Relaxed surfaces of AgAl3As2Te2 (P-4m2)

Miller indices refer to the conventional cell with roughly a = 4.2 Å, c = 12.5 Å. A slab's termination, or an adsorbate's site, needn't be the most stable one. Unless it was free, the lattice is the bulk crystal's, which may come from another functional.

A (001) slab (4 Ag, 12 Al, 8 As and 8 Te atoms), relaxed in r2SCAN+rVV10 with the first 18 atoms held:
32
Lattice="5.7701 0 0 0 5.7701 0 0 0 38.8905" pbc="T T F"
Al 0 0 13.323
Al 2.885 2.885 13.323
As 4.328 1.443 14.685
As 1.443 4.328 14.685
Al 2.885 0 16.047
Al 0 2.885 16.047
Te 1.443 1.443 17.629
Te 4.328 4.328 17.629
Ag 0 0 19.445
Ag 2.885 2.885 19.445
Te 4.328 1.443 21.262
Te 1.443 4.328 21.262
Al 2.885 0 22.844
Al 0 2.885 22.844
As 1.443 1.443 24.205
As 4.328 4.328 24.205
Al 0 0 25.568
Al 2.885 2.885 25.568
Ag 0 0 8.157
Te 4.06 1.71 8.905
Te 1.71 4.06 8.905
Al 2.885 0 10.534
Al 0 2.885 10.534
As 1.428 1.428 11.929
As 4.342 4.342 11.929
As 4.313 1.457 26.961
As 1.457 4.313 26.961
Al 2.885 0 28.357
Al 0 2.885 28.357
Te 1.175 1.175 29.986
Te 4.596 4.596 29.986
Ag 2.885 2.885 30.734
